Relaxed surfaces of Sc2Te (Pnma)

Miller indices refer to the conventional cell with roughly a = 20.3 Å, b = 4.0 Å, c = 10.7 Å. A slab's termination, or an adsorbate's site, needn't be the most stable one. Unless it was free, the lattice is the bulk crystal's, which may come from another functional.

A (100) slab (24 Sc and 12 Te atoms), relaxed in r2SCAN+rVV10:
36
Lattice="3.9284 0 0 0 10.6765 0 0 0 34.4329" pbc="T T F"
Te 2.946 0.46 7.396
Sc 0.982 2.608 7.876
Sc 2.946 4.993 8.993
Sc 0.982 10.028 9.356
Te 2.946 7.762 9.574
Sc 2.946 1.679 10.122
Te 0.982 3.774 10.763
Sc 0.982 6.634 11.49
Sc 2.946 9.509 11.954
Sc 0.982 1.1 12.418
Sc 2.946 4.052 12.885
Te 2.946 6.882 13.681
Sc 0.982 8.972 14.332
Te 0.982 2.921 14.744
Sc 2.946 0.717 14.968
Sc 0.982 5.674 15.456
Sc 2.946 8.016 16.751
Te 0.982 10.308 16.935
Te 2.946 4.97 17.498
Sc 0.982 2.678 17.682
Sc 2.946 0.335 18.976
Sc 0.982 6.055 19.465
Te 2.946 8.259 19.688
Sc 2.946 3.634 20.1
Te 0.982 1.543 20.752
Sc 0.982 9.391 21.547
Sc 2.946 6.439 22.015
Sc 0.982 4.171 22.478
Sc 2.946 1.296 22.943
Te 2.946 9.112 23.67
Sc 0.982 7.017 24.311
Te 0.982 2.423 24.859
Sc 2.946 4.689 25.077
Sc 0.982 10.331 25.44
Sc 2.946 7.946 26.557
Te 0.982 5.798 27.037

A (001) slab (24 Sc and 12 Te atoms), relaxed in r2SCAN+rVV10:
36
Lattice="3.9284 0 0 0 20.1214 0 0 0 25.52" pbc="T T F"
Te 0.982 17.669 7.636
Sc 0.982 14.799 7.75
Sc 2.946 12.305 8.398
Te 0.982 1.409 8.521
Sc 0.982 9.821 8.874
Sc 2.946 19.391 8.902
Sc 2.946 7.357 9.419
Sc 2.946 3.09 9.74
Te 2.946 14.857 9.904
Te 0.982 5.243 10.219
Sc 0.982 16.925 10.448
Sc 0.982 12.842 10.844
Sc 2.946 10.284 11.113
Sc 0.982 0.617 11.405
Sc 0.982 7.874 11.692
Te 2.946 18.619 11.746
Te 2.946 2.512 12.483
Sc 2.946 5.473 12.573
Sc 2.946 15.534 12.947
Te 2.946 12.573 13.037
Te 2.946 8.558 13.774
Sc 0.982 17.934 13.828
Sc 0.982 10.678 14.115
Sc 2.946 0.223 14.407
Sc 0.982 2.781 14.676
Sc 0.982 6.864 15.072
Te 0.982 15.304 15.301
Te 2.946 4.796 15.616
Sc 2.946 13.151 15.78
Sc 2.946 17.417 16.102
Sc 2.946 9.331 16.618
Sc 0.982 19.882 16.646
Te 0.982 11.47 16.999
Sc 2.946 2.244 17.122
Sc 0.982 4.738 17.77
Te 0.982 7.609 17.884

A (301) slab (48 Sc and 24 Te atoms), relaxed in r2SCAN+rVV10 with the first 32 atoms held:
72
Lattice="3.9284 0 0 0 37.8255 0 0 0 28.2323" pbc="T T F"
Sc 2.946 9.265 11.721
Sc 0.982 17.456 11.662
Te 0.982 4.369 11.848
Sc 0.982 27.98 12.035
Te 0.982 31.145 12.018
Sc 0.982 24.532 12.195
Te 2.946 19.476 12.761
Sc 0.982 11.984 12.89
Te 2.946 1.149 13.129
Sc 2.946 6.12 13.224
Te 2.946 35.01 13.249
Te 0.982 14.836 13.653
Sc 2.946 22.443 13.76
Sc 0.982 8.506 14.008
Sc 2.946 26.274 14.004
Sc 2.946 30.214 13.977
Sc 2.946 16.953 14.224
Sc 0.982 37.01 14.228
Sc 0.982 33.07 14.255
Sc 0.982 3.016 14.472
Te 2.946 10.623 14.579
Sc 0.982 19.339 15.008
Te 0.982 28.274 14.984
Te 0.982 24.31 15.103
Sc 2.946 13.475 15.342
Te 0.982 5.983 15.471
Sc 2.946 0.927 16.037
Te 2.946 32.14 16.215
Sc 2.946 35.304 16.197
Te 2.946 21.09 16.385
Sc 0.982 16.194 16.512
Sc 2.946 8.003 16.57
Te 2.946 30.129 7.448
Te 2.946 26.04 7.455
Te 0.982 5.684 8.001
Sc 0.982 28.1 8.516
Sc 2.946 7.818 8.577
Sc 0.982 24.407 8.786
Sc 0.982 31.72 8.907
Sc 0.982 10.175 9.558
Te 0.982 34.666 9.592
Sc 2.946 4.517 9.737
Te 2.946 23.056 10.447
Sc 2.946 29.721 10.388
Sc 2.946 26.302 10.484
Te 2.946 12.106 10.623
Sc 0.982 7.126 10.827
Sc 2.946 36.643 10.853
Sc 0.982 1.54 10.985
Sc 2.946 33.146 11.168
Sc 2.946 14.808 11.528
Sc 0.982 21.201 11.543
Sc 2.946 4.258 16.689
Sc 0.982 10.65 16.704
Sc 0.982 30.138 17.064
Sc 2.946 23.919 17.248
Sc 2.946 18.333 17.406
Sc 0.982 26.641 17.379
Te 0.982 13.353 17.609
Sc 0.982 36.982 17.748
Te 0.982 2.403 17.785
Sc 0.982 33.564 17.844
Sc 0.982 20.941 18.495
Te 2.946 28.618 18.64
Sc 2.946 15.284 18.674
Sc 2.946 31.564 19.325
Sc 2.946 1.052 19.447
Sc 0.982 17.641 19.655
Sc 2.946 35.184 19.716
Te 2.946 19.774 20.232
Te 0.982 33.156 20.784
Te 0.982 37.245 20.777

A (101) slab (48 Sc and 24 Te atoms), relaxed in r2SCAN+rVV10 with the first 38 atoms held:
72
Lattice="3.9284 0 0 0 22.7784 0 0 0 33.3433" pbc="T T F"
Sc 2.946 7.707 12.012
Sc 2.946 13.611 12.163
Sc 2.946 17.087 12.428
Sc 0.982 5.37 12.602
Te 2.946 20.007 12.936
Te 0.982 0.659 13.431
Sc 2.946 2.909 13.458
Te 0.982 12.372 14.042
Sc 0.982 15.288 14.032
Te 0.982 8.122 14.165
Sc 2.946 10.254 14.374
Sc 0.982 18.861 14.797
Sc 2.946 21.974 14.998
Te 0.982 4.154 15.304
Sc 2.946 6.338 15.399
Te 2.946 16.839 15.583
Sc 2.946 13.575 16.002
Sc 0.982 1.438 16.462
Te 0.982 20.952 16.881
Sc 0.982 8.675 17.065
Te 2.946 10.859 17.159
Sc 0.982 15.817 17.466
Sc 2.946 18.93 17.666
Sc 0.982 4.759 18.09
Te 2.946 6.891 18.299
Te 2.946 2.641 18.422
Sc 2.946 22.503 18.431
Sc 0.982 12.103 19.006
Te 2.946 14.354 19.033
Te 0.982 17.784 19.528
Sc 2.946 9.642 19.862
Sc 0.982 20.704 20.036
Sc 0.982 1.401 20.301
Sc 0.982 7.305 20.452
Sc 2.946 4.714 20.767
Sc 0.982 15.303 21.128
Sc 2.946 12.711 21.443
Sc 2.946 18.615 21.594
Te 0.982 15.783 7.481
Te 2.946 5.825 7.604
Sc 0.982 3.753 8.016
Sc 0.982 10.959 8.019
Sc 2.946 13.795 8.294
Te 2.946 1.767 8.829
Sc 0.982 22.398 8.837
Sc 2.946 17.404 8.926
Te 2.946 20.313 8.883
Te 2.946 9.35 9.535
Sc 0.982 7.053 9.562
Te 0.982 12.752 10.179
Sc 2.946 4.609 10.421
Sc 0.982 15.688 10.591
Sc 0.982 19.17 10.871
Sc 0.982 2.272 11.013
Sc 2.946 22.463 11.329
Sc 0.982 10.272 11.686
Sc 2.946 22.15 21.848
Sc 0.982 10.369 22.092
Te 2.946 2.27 22.348
Te 0.982 5.619 22.83
Sc 2.946 7.871 22.982
Sc 0.982 20.374 23.379
Te 0.982 13.192 23.635
Te 0.982 17.439 23.566
Sc 2.946 15.343 23.651
Sc 0.982 1.051 24.117
Sc 2.946 4.181 24.516
Sc 2.946 11.228 24.459
Te 0.982 9.142 24.93
Te 2.946 21.878 25.043
Sc 2.946 18.853 25.223
Sc 0.982 6.343 25.678
